Relaxed structures from a DFT study of Mn on Al's site at the antiphase boundary on (110) in NiAl (Pm-3m)

They can include metastable forms and reference structures, such as a clean host or a free molecule. Learned potentials proposed many of the starting structures, and made any amorphous part.

A guest at one site (Al71MnNi72, net moment 4.7 μB), relaxed in r2SCAN:
144
Lattice="0 8.1003 0 -8.5917 0 0 -1.4319 -2.842 24.3886" pbc="T T T"
Al -4.297 0.416 0.95
Al -1.44 0.416 0.95
Ni -8.618 2.442 0.928
Ni -5.711 2.442 0.928
Al -4.297 4.468 0.949
Al -1.441 4.468 0.95
Ni -2.869 6.493 0.949
Al -7.165 0.431 0.968
Ni -2.869 2.442 0.956
Al -7.165 4.452 0.968
Ni -8.596 6.492 0.957
Ni -5.733 6.492 0.957
Ni -8.619 0.39 2.98
Ni -5.71 0.388 2.979
Ni -2.869 0.416 2.98
Mn -7.165 2.441 2.979
Al -4.315 2.441 2.979
Al -1.423 2.442 2.978
Ni -8.62 4.491 2.98
Ni -5.711 4.49 2.98
Ni -2.869 4.464 2.98
Al -7.165 6.492 2.979
Al -4.291 6.491 2.979
Al -1.446 6.492 2.979
Al -7.165 0.439 4.994
Al -4.298 0.423 5.012
Al -1.441 0.424 5.012
Ni -5.711 2.45 5.027
Ni -2.869 2.449 4.999
Ni -8.62 2.45 5.027
Al -7.165 4.46 4.994
Al -4.297 4.475 5.012
Al -1.442 4.475 5.012
Ni -8.597 6.499 4.999
Ni -5.733 6.499 4.999
Ni -2.869 6.499 5.006
Ni -8.596 0.434 7.038
Ni -5.735 0.434 7.038
Ni -2.87 0.432 7.044
Al -7.165 2.454 7.029
Al -4.297 2.454 7.032
Al -1.441 2.453 7.032
Ni -8.597 4.486 7.037
Ni -5.735 4.486 7.038
Ni -2.869 4.489 7.045
Al -7.165 6.504 7.02
Al -4.303 6.504 7.027
Al -1.436 6.504 7.028
Ni -8.596 6.481 9.049
Ni -5.735 6.481 9.05
Al -7.165 0.405 9.065
Al -4.303 0.406 9.067
Al -1.436 0.406 9.067
Ni -8.597 2.431 9.055
Ni -5.733 2.431 9.055
Ni -2.87 2.431 9.054
Al -7.165 4.457 9.065
Al -4.302 4.457 9.067
Al -1.436 4.457 9.067
Ni -2.87 6.481 9.053
Al -7.165 2.429 11.039
Al -4.302 2.428 11.04
Al -1.437 2.429 11.04
Al -7.165 6.479 11.037
Al -4.302 6.479 11.038
Al -1.437 6.479 11.037
Ni -8.596 0.398 11.074
Ni -5.734 0.397 11.074
Ni -2.869 0.397 11.073
Ni -8.596 4.447 11.073
Ni -5.733 4.447 11.074
Ni -2.869 4.448 11.073
Ni -7.164 -0.378 13.198
Ni -4.3 -0.377 13.197
Ni -1.437 -0.377 13.198
Al -8.596 1.641 13.234
Al -5.732 1.641 13.234
Al -2.868 1.641 13.233
Ni -7.164 3.673 13.199
Ni -4.3 3.673 13.199
Ni -1.437 3.673 13.198
Al -8.596 5.691 13.233
Al -5.732 5.692 13.233
Al -2.868 5.692 13.233
Al -8.596 -0.386 15.204
Al -5.732 -0.386 15.205
Al -2.868 -0.386 15.205
Ni -7.164 1.639 15.22
Ni -4.3 1.639 15.22
Ni -1.436 1.639 15.22
Al -8.596 3.664 15.205
Al -5.732 3.664 15.206
Al -2.868 3.664 15.206
Ni -7.164 5.69 15.219
Ni -4.3 5.689 15.22
Ni -1.436 5.689 15.219
Ni -7.164 -0.415 17.23
Ni -4.299 -0.415 17.23
Ni -1.436 -0.415 17.23
Al -8.596 1.617 17.245
Al -5.732 1.617 17.245
Al -2.869 1.617 17.246
Ni -7.163 3.635 17.232
Ni -4.3 3.636 17.233
Ni -1.436 3.636 17.232
Al -8.596 5.667 17.244
Al -5.732 5.667 17.245
Al -2.868 5.667 17.245
Al -8.596 -0.403 19.26
Al -5.732 -0.404 19.26
Al -2.868 -0.403 19.26
Ni -7.165 1.622 19.27
Ni -4.301 1.622 19.271
Ni -1.436 1.622 19.27
Al -8.596 3.647 19.263
Al -5.733 3.647 19.263
Al -2.867 3.647 19.263
Ni -7.165 5.672 19.271
Ni -4.3 5.672 19.271
Ni -1.436 5.672 19.27
Al -8.597 -2.423 21.292
Al -5.734 -2.423 21.29
Al -2.867 -2.423 21.29
Ni -7.165 -0.395 21.285
Ni -4.301 -0.396 21.287
Ni -1.436 -0.396 21.285
Al -8.597 1.629 21.293
Al -5.734 1.628 21.291
Al -2.867 1.628 21.291
Ni -7.166 3.655 21.292
Ni -4.3 3.655 21.289
Ni -1.435 3.655 21.292
Ni -7.165 -2.425 23.316
Ni -4.301 -2.427 23.309
Ni -1.435 -2.425 23.316
Al -8.596 -0.399 23.312
Al -5.729 -0.398 23.309
Al -2.872 -0.399 23.309
Ni -7.166 1.628 23.316
Ni -4.3 1.63 23.309
Ni -1.435 1.628 23.316
Al -8.597 3.652 23.322
Al -5.735 3.651 23.315
Al -2.867 3.652 23.315

A guest at one site (Al71MnNi72, net moment 4.5 μB), relaxed in r2SCAN:
144
Lattice="0 8.1003 0 -8.5917 0 0 -1.4319 -2.842 24.3886" pbc="T T T"
Al -7.164 0.416 0.953
Al -4.3 0.417 0.953
Al -1.437 0.416 0.953
Ni -8.597 2.442 0.954
Ni -5.733 2.441 0.954
Ni -2.869 2.442 0.954
Al -7.164 4.467 0.953
Al -4.301 4.467 0.953
Al -1.437 4.467 0.953
Ni -8.597 6.492 0.956
Ni -5.733 6.492 0.956
Ni -2.869 6.493 0.958
Ni -8.597 0.412 2.977
Ni -5.733 0.412 2.977
Ni -2.868 0.411 2.979
Al -7.164 2.439 2.976
Al -4.3 2.439 2.976
Al -1.437 2.439 2.976
Ni -8.597 4.462 2.979
Ni -5.733 4.462 2.98
Ni -2.869 4.463 2.98
Al -7.165 6.489 2.98
Al -4.302 6.489 2.98
Al -1.436 6.489 2.98
Al -7.165 0.417 5.005
Al -4.302 0.418 5.007
Al -1.436 0.418 5.006
Ni -8.597 2.443 4.992
Ni -5.733 2.443 4.992
Ni -2.869 2.443 4.996
Al -7.165 4.469 5.008
Al -4.303 4.468 5.009
Al -1.436 4.468 5.009
Ni -8.596 6.494 5.003
Ni -5.734 6.495 5.003
Ni -2.869 6.492 4.999
Ni -8.594 0.423 7.04
Ni -5.737 0.423 7.04
Ni -2.87 0.424 7.036
Al -7.165 2.443 7.012
Al -4.299 2.444 7.019
Al -1.439 2.444 7.019
Ni -8.593 4.475 7.047
Ni -5.738 4.475 7.046
Ni -2.869 4.475 7.038
Al -7.165 6.494 7.032
Al -4.302 6.493 7.023
Al -1.436 6.493 7.023
Ni -8.598 2.421 9.017
Ni -5.733 2.42 9.017
Ni -8.601 6.468 9.049
Ni -5.731 6.468 9.049
Ni -2.869 6.468 9.043
Al -7.165 0.406 9.087
Al -4.3 0.396 9.061
Al -1.439 0.396 9.061
Ni -2.87 2.421 9.051
Al -7.165 4.431 9.089
Al -4.301 4.444 9.064
Al -1.438 4.444 9.065
Al -4.322 2.42 11.028
Al -1.418 2.421 11.027
Al -7.166 6.47 11.035
Al -4.291 6.466 11.037
Al -1.448 6.467 11.037
Ni -8.629 0.359 11.077
Ni -5.7 0.358 11.076
Ni -2.869 0.394 11.07
Mn -7.165 2.395 11.091
Ni -2.87 4.436 11.073
Ni -8.608 4.455 11.084
Ni -5.723 4.455 11.083
Ni -7.165 -0.361 13.189
Ni -4.29 -0.375 13.204
Ni -1.447 -0.375 13.205
Al -8.591 1.652 13.223
Al -5.737 1.651 13.222
Al -2.868 1.653 13.224
Ni -7.165 3.71 13.236
Ni -4.311 3.678 13.191
Ni -1.427 3.678 13.191
Al -8.598 5.711 13.238
Al -5.731 5.711 13.238
Al -2.868 5.689 13.237
Al -8.597 -0.373 15.204
Al -5.731 -0.373 15.203
Al -2.868 -0.374 15.209
Ni -7.164 1.65 15.225
Ni -4.304 1.651 15.211
Ni -1.432 1.651 15.211
Al -8.6 3.676 15.213
Al -5.729 3.676 15.213
Al -2.868 3.672 15.2
Ni -7.164 5.705 15.225
Ni -4.298 5.701 15.223
Ni -1.438 5.7 15.223
Ni -7.164 -0.407 17.229
Ni -4.299 -0.404 17.233
Ni -1.437 -0.404 17.234
Al -8.598 1.625 17.245
Al -5.73 1.625 17.246
Al -2.869 1.627 17.241
Ni -7.164 3.644 17.237
Ni -4.298 3.645 17.232
Ni -1.438 3.645 17.232
Al -8.597 5.677 17.248
Al -5.731 5.677 17.248
Al -2.869 5.676 17.248
Al -8.596 -0.397 19.262
Al -5.733 -0.397 19.262
Al -2.868 -0.397 19.263
Ni -7.164 1.628 19.269
Ni -4.299 1.628 19.271
Ni -1.438 1.628 19.271
Al -8.597 3.653 19.263
Al -5.731 3.653 19.263
Al -2.868 3.653 19.263
Ni -7.164 5.678 19.273
Ni -4.3 5.679 19.274
Ni -1.437 5.679 19.273
Al -8.596 -2.418 21.293
Al -5.733 -2.418 21.292
Al -2.869 -2.419 21.293
Ni -7.164 -0.391 21.289
Ni -4.301 -0.392 21.289
Ni -1.437 -0.392 21.29
Al -8.596 1.632 21.291
Al -5.733 1.632 21.291
Al -2.869 1.632 21.292
Ni -7.164 3.659 21.291
Ni -4.3 3.658 21.291
Ni -1.437 3.658 21.291
Ni -7.164 -2.422 23.315
Ni -4.301 -2.422 23.315
Ni -1.437 -2.422 23.315
Al -8.596 -0.397 23.316
Al -5.733 -0.397 23.316
Al -2.869 -0.396 23.316
Ni -7.164 1.628 23.314
Ni -4.3 1.628 23.314
Ni -1.436 1.628 23.315
Al -8.597 3.653 23.317
Al -5.733 3.653 23.317
Al -2.869 3.653 23.318

A guest at one site (Al71MnNi72, net moment 4.7 μB), relaxed in r2SCAN:
144
Lattice="0 8.1003 0 -8.5917 0 0 -1.4319 -2.842 24.3886" pbc="T T T"
Al -7.165 0.418 0.951
Al -4.3 0.418 0.951
Al -1.437 0.418 0.951
Ni -8.596 2.443 0.955
Ni -5.733 2.442 0.955
Ni -2.869 2.444 0.957
Al -7.164 4.468 0.953
Al -4.302 4.468 0.954
Al -1.436 4.468 0.954
Ni -8.596 6.493 0.956
Ni -5.734 6.493 0.957
Ni -2.868 6.493 0.957
Ni -8.596 0.416 2.974
Ni -5.733 0.416 2.974
Ni -2.869 0.416 2.977
Al -7.164 2.443 2.979
Al -4.302 2.443 2.977
Al -1.435 2.443 2.977
Ni -8.594 4.466 2.981
Ni -5.735 4.466 2.981
Ni -2.869 4.466 2.978
Al -7.164 6.492 2.98
Al -4.302 6.493 2.978
Al -1.435 6.492 2.978
Al -7.165 0.425 5.004
Al -4.298 0.425 5.002
Al -1.439 0.424 5.002
Ni -8.596 2.451 5
Ni -5.734 2.451 4.999
Ni -2.868 2.452 4.992
Al -7.165 4.475 5.014
Al -4.303 4.474 5.005
Al -1.435 4.475 5.005
Ni -8.595 6.5 5.002
Ni -5.734 6.501 5.002
Ni -2.869 6.496 4.992
Ni -8.617 0.433 7.019
Ni -5.712 0.433 7.018
Ni -2.869 0.433 7.04
Al -7.165 2.439 7.035
Al -4.296 2.453 7.019
Al -1.442 2.453 7.02
Ni -8.598 4.484 7.042
Ni -5.733 4.483 7.042
Ni -2.869 4.484 7.032
Al -7.165 6.516 7.038
Al -4.296 6.501 7.02
Al -1.441 6.502 7.02
Ni -8.617 2.453 9.046
Ni -5.714 2.452 9.046
Ni -8.619 6.453 9.049
Ni -5.712 6.452 9.048
Ni -2.869 6.48 9.05
Mn -7.165 0.404 9.068
Al -4.315 0.403 9.066
Al -1.424 0.403 9.066
Ni -2.87 2.427 9.051
Al -7.165 4.453 9.065
Al -4.292 4.453 9.066
Al -1.446 4.453 9.066
Al -7.166 2.412 11.023
Al -4.299 2.428 11.04
Al -1.441 2.429 11.041
Al -7.165 6.491 11.021
Al -4.296 6.475 11.041
Al -1.443 6.475 11.041
Ni -8.619 0.392 11.099
Ni -5.711 0.392 11.099
Ni -2.869 0.397 11.073
Ni -8.595 4.445 11.072
Ni -5.736 4.445 11.071
Ni -2.869 4.446 11.08
Ni -7.164 -0.375 13.198
Ni -4.301 -0.381 13.204
Ni -1.438 -0.381 13.205
Al -8.598 1.644 13.238
Al -5.73 1.644 13.238
Al -2.868 1.639 13.236
Ni -7.165 3.672 13.192
Ni -4.3 3.674 13.198
Ni -1.438 3.674 13.199
Al -8.593 5.693 13.229
Al -5.736 5.693 13.229
Al -2.868 5.692 13.239
Al -8.596 -0.385 15.207
Al -5.733 -0.385 15.207
Al -2.869 -0.386 15.209
Ni -7.164 1.64 15.222
Ni -4.3 1.641 15.223
Ni -1.437 1.641 15.223
Al -8.595 3.665 15.205
Al -5.733 3.665 15.205
Al -2.869 3.665 15.207
Ni -7.164 5.689 15.22
Ni -4.304 5.69 15.22
Ni -1.433 5.69 15.22
Ni -7.164 -0.414 17.233
Ni -4.3 -0.414 17.234
Ni -1.436 -0.414 17.235
Al -8.596 1.618 17.247
Al -5.732 1.618 17.247
Al -2.869 1.618 17.247
Ni -7.164 3.636 17.233
Ni -4.301 3.637 17.232
Ni -1.435 3.637 17.232
Al -8.596 5.668 17.246
Al -5.733 5.668 17.246
Al -2.869 5.668 17.245
Al -8.596 -0.403 19.264
Al -5.732 -0.403 19.263
Al -2.869 -0.403 19.263
Ni -7.165 1.623 19.272
Ni -4.3 1.623 19.273
Ni -1.436 1.622 19.273
Al -8.596 3.648 19.263
Al -5.732 3.648 19.263
Al -2.868 3.648 19.262
Ni -7.164 5.673 19.272
Ni -4.3 5.673 19.271
Ni -1.437 5.673 19.271
Al -8.596 -2.422 21.292
Al -5.733 -2.422 21.292
Al -2.869 -2.422 21.292
Ni -7.165 -0.395 21.29
Ni -4.3 -0.395 21.291
Ni -1.437 -0.395 21.29
Al -8.596 1.629 21.293
Al -5.733 1.629 21.293
Al -2.869 1.628 21.293
Ni -7.164 3.656 21.29
Ni -4.3 3.655 21.29
Ni -1.437 3.655 21.29
Ni -7.165 -2.423 23.313
Ni -4.3 -2.423 23.313
Ni -1.436 -2.423 23.313
Al -8.596 -0.397 23.316
Al -5.733 -0.398 23.317
Al -2.869 -0.398 23.317
Ni -7.164 1.627 23.315
Ni -4.3 1.627 23.316
Ni -1.437 1.627 23.315
Al -8.596 3.652 23.316
Al -5.733 3.653 23.317
Al -2.869 3.652 23.317

A guest at one site (Al71MnNi72, net moment 4.8 μB), relaxed in r2SCAN:
144
Lattice="0 8.1003 0 -8.5917 0 0 -1.4319 -2.842 24.3886" pbc="T T T"
Al -7.165 0.417 0.954
Al -4.302 0.418 0.952
Al -1.436 0.417 0.951
Ni -8.596 2.443 0.95
Ni -5.734 2.443 0.951
Ni -2.869 2.444 0.952
Al -7.165 4.469 0.953
Al -4.302 4.469 0.951
Al -1.436 4.469 0.951
Ni -8.595 6.493 0.958
Ni -5.735 6.493 0.958
Ni -2.869 6.494 0.956
Ni -8.596 0.416 2.979
Ni -5.734 0.416 2.98
Ni -2.869 0.413 2.974
Al -7.165 2.444 2.975
Al -4.297 2.444 2.97
Al -1.441 2.443 2.97
Ni -8.596 4.468 2.979
Ni -5.734 4.468 2.979
Ni -2.869 4.471 2.974
Al -7.165 6.494 2.985
Al -4.303 6.494 2.977
Al -1.434 6.494 2.977
Al -7.166 0.441 5.021
Al -4.298 0.425 5.005
Al -1.441 0.425 5.004
Ni -8.621 2.451 4.97
Ni -5.709 2.451 4.97
Ni -2.87 2.451 4.997
Al -7.165 4.461 5.021
Al -4.298 4.477 5.004
Al -1.441 4.477 5.004
Ni -8.596 6.503 5.002
Ni -5.735 6.502 5.002
Ni -2.869 6.501 4.992
Ni -8.619 0.412 7.042
Ni -5.712 0.411 7.041
Ni -2.87 0.438 7.04
Mn -7.166 2.454 7.019
Al -4.314 2.455 7.024
Al -1.424 2.455 7.023
Ni -8.62 4.51 7.04
Ni -5.712 4.509 7.039
Ni -2.87 4.486 7.039
Al -7.165 6.504 7.026
Al -4.292 6.505 7.025
Al -1.447 6.506 7.025
Al -7.165 0.419 9.054
Al -4.297 0.404 9.071
Al -1.442 0.404 9.071
Ni -8.617 2.428 9.072
Ni -5.714 2.428 9.071
Ni -2.869 2.43 9.051
Al -7.165 4.441 9.052
Al -4.299 4.455 9.07
Al -1.441 4.456 9.069
Ni -8.598 6.48 9.05
Ni -5.734 6.48 9.05
Ni -2.87 6.48 9.059
Al -7.166 2.428 11.039
Al -4.298 2.428 11.044
Al -1.441 2.428 11.045
Al -7.165 6.478 11.033
Al -4.304 6.478 11.041
Al -1.435 6.478 11.041
Ni -8.595 0.396 11.073
Ni -5.734 0.396 11.073
Ni -2.869 0.393 11.08
Ni -8.595 4.447 11.071
Ni -5.735 4.447 11.072
Ni -2.868 4.449 11.078
Ni -7.164 -0.379 13.198
Ni -4.303 -0.379 13.201
Ni -1.435 -0.379 13.201
Al -8.596 1.64 13.235
Al -5.732 1.64 13.235
Al -2.868 1.639 13.237
Ni -7.164 3.67 13.199
Ni -4.301 3.672 13.201
Ni -1.436 3.671 13.201
Al -8.594 5.69 13.232
Al -5.733 5.69 13.232
Al -2.868 5.691 13.235
Al -8.595 -0.387 15.206
Al -5.733 -0.387 15.206
Al -2.868 -0.388 15.207
Ni -7.164 1.638 15.221
Ni -4.3 1.637 15.222
Ni -1.436 1.638 15.222
Al -8.596 3.663 15.206
Al -5.732 3.663 15.206
Al -2.868 3.663 15.207
Ni -7.164 5.689 15.22
Ni -4.301 5.688 15.22
Ni -1.435 5.688 15.22
Ni -7.163 -0.416 17.233
Ni -4.3 -0.416 17.232
Ni -1.436 -0.416 17.233
Al -8.596 1.616 17.246
Al -5.732 1.616 17.246
Al -2.868 1.616 17.247
Ni -7.164 3.634 17.233
Ni -4.3 3.634 17.233
Ni -1.435 3.634 17.233
Al -8.596 5.666 17.246
Al -5.732 5.666 17.246
Al -2.868 5.666 17.245
Al -8.596 -0.404 19.262
Al -5.732 -0.404 19.262
Al -2.868 -0.404 19.262
Ni -7.164 1.621 19.272
Ni -4.3 1.622 19.272
Ni -1.436 1.621 19.272
Al -8.596 3.646 19.263
Al -5.732 3.646 19.263
Al -2.868 3.646 19.263
Ni -7.164 5.672 19.271
Ni -4.3 5.672 19.272
Ni -1.437 5.671 19.271
Al -8.596 -2.422 21.291
Al -5.733 -2.422 21.292
Al -2.868 -2.422 21.292
Ni -7.165 -0.395 21.288
Ni -4.3 -0.395 21.288
Ni -1.437 -0.395 21.288
Al -8.596 1.628 21.292
Al -5.733 1.628 21.292
Al -2.869 1.628 21.292
Ni -7.164 3.655 21.29
Ni -4.3 3.655 21.292
Ni -1.437 3.655 21.29
Ni -7.165 -2.423 23.315
Ni -4.3 -2.424 23.314
Ni -1.436 -2.423 23.314
Al -8.597 -0.398 23.314
Al -5.733 -0.398 23.314
Al -2.869 -0.398 23.314
Ni -7.165 1.626 23.314
Ni -4.3 1.627 23.314
Ni -1.436 1.627 23.314
Al -8.596 3.652 23.317
Al -5.734 3.652 23.317
Al -2.868 3.652 23.317

A guest at one site (Al71MnNi72, net moment 4.7 μB), relaxed in r2SCAN:
144
Lattice="0 8.1003 0 -8.5917 0 0 -1.4319 -2.842 24.3886" pbc="T T T"
Mn -7.165 0.418 0.953
Al -4.314 0.418 0.954
Al -1.423 0.418 0.954
Ni -2.869 2.442 0.956
Ni -8.62 2.469 0.956
Ni -5.71 2.468 0.955
Al -7.165 4.468 0.954
Al -4.291 4.468 0.954
Al -1.446 4.468 0.954
Ni -8.619 6.468 0.956
Ni -5.71 6.467 0.955
Ni -2.869 6.494 0.956
Ni -8.618 0.415 3.007
Ni -5.711 0.414 3.007
Ni -2.869 0.415 2.981
Al -7.164 2.427 2.965
Al -4.298 2.442 2.982
Al -1.44 2.442 2.982
Ni -8.596 4.465 2.979
Ni -5.733 4.465 2.979
Ni -2.869 4.465 2.987
Al -7.165 6.507 2.965
Al -4.297 6.491 2.982
Al -1.44 6.491 2.983
Al -7.165 0.423 5.012
Al -4.298 0.423 5.015
Al -1.441 0.423 5.016
Ni -8.595 2.449 4.998
Ni -5.734 2.449 4.999
Ni -2.869 2.451 5.005
Al -7.165 4.473 5.002
Al -4.303 4.473 5.01
Al -1.435 4.473 5.01
Ni -8.595 6.497 4.999
Ni -5.734 6.497 4.999
Ni -2.869 6.495 5.004
Ni -8.597 0.435 7.044
Ni -5.734 0.435 7.044
Ni -2.87 0.435 7.042
Al -7.165 2.454 7.025
Al -4.302 2.454 7.027
Al -1.436 2.454 7.027
Ni -8.596 4.484 7.036
Ni -5.735 4.485 7.037
Ni -2.87 4.485 7.04
Al -7.165 6.503 7.025
Al -4.302 6.503 7.027
Al -1.436 6.503 7.026
Al -7.165 0.406 9.068
Al -4.301 0.406 9.068
Al -1.437 0.406 9.068
Ni -8.597 2.43 9.052
Ni -5.734 2.43 9.052
Ni -2.87 2.431 9.052
Al -7.165 4.456 9.065
Al -4.302 4.456 9.065
Al -1.436 4.456 9.065
Ni -8.597 6.481 9.051
Ni -5.734 6.481 9.051
Ni -2.87 6.481 9.051
Al -7.165 2.429 11.038
Al -4.301 2.429 11.038
Al -1.438 2.428 11.038
Al -7.165 6.478 11.038
Al -4.301 6.479 11.037
Al -1.437 6.479 11.037
Ni -8.596 0.397 11.075
Ni -5.733 0.397 11.075
Ni -2.869 0.397 11.074
Ni -8.597 4.447 11.073
Ni -5.733 4.448 11.073
Ni -2.869 4.448 11.071
Ni -7.165 -0.378 13.198
Ni -4.3 -0.378 13.198
Ni -1.437 -0.378 13.198
Al -8.596 1.641 13.233
Al -5.732 1.641 13.234
Al -2.868 1.641 13.233
Ni -7.164 3.673 13.197
Ni -4.301 3.673 13.198
Ni -1.437 3.672 13.197
Al -8.596 5.691 13.232
Al -5.732 5.691 13.233
Al -2.868 5.691 13.232
Al -8.596 -0.386 15.205
Al -5.732 -0.386 15.205
Al -2.868 -0.386 15.205
Ni -7.164 1.639 15.22
Ni -4.3 1.639 15.221
Ni -1.436 1.639 15.22
Al -8.596 3.664 15.204
Al -5.732 3.664 15.205
Al -2.868 3.664 15.205
Ni -7.164 5.69 15.218
Ni -4.3 5.689 15.218
Ni -1.436 5.689 15.218
Ni -7.164 -0.415 17.232
Ni -4.3 -0.414 17.231
Ni -1.436 -0.415 17.231
Al -8.596 1.617 17.245
Al -5.733 1.617 17.246
Al -2.867 1.617 17.246
Ni -7.164 3.635 17.232
Ni -4.3 3.635 17.231
Ni -1.435 3.636 17.231
Al -8.596 5.667 17.243
Al -5.732 5.667 17.243
Al -2.868 5.667 17.243
Al -8.596 -0.403 19.263
Al -5.733 -0.403 19.261
Al -2.867 -0.403 19.261
Ni -7.166 1.622 19.273
Ni -4.3 1.622 19.27
Ni -1.435 1.622 19.273
Al -8.596 3.646 19.263
Al -5.733 3.647 19.261
Al -2.867 3.647 19.261
Ni -7.165 5.672 19.266
Ni -4.3 5.673 19.268
Ni -1.436 5.672 19.266
Al -8.596 -2.421 21.288
Al -5.729 -2.421 21.284
Al -2.872 -2.422 21.285
Ni -7.166 -0.393 21.291
Ni -4.3 -0.391 21.285
Ni -1.435 -0.393 21.291
Al -8.597 1.629 21.298
Al -5.735 1.628 21.29
Al -2.866 1.629 21.29
Ni -7.166 3.655 21.291
Ni -4.301 3.652 21.285
Ni -1.435 3.654 21.291
Ni -7.142 -2.423 23.288
Ni -4.301 -2.423 23.314
Ni -1.458 -2.422 23.288
Al -8.597 -0.412 23.33
Al -5.729 -0.397 23.313
Al -2.872 -0.397 23.313
Ni -7.165 1.628 23.317
Ni -4.3 1.627 23.307
Ni -1.436 1.628 23.317
Al -8.597 3.667 23.331
Al -5.729 3.652 23.313
Al -2.872 3.652 23.313
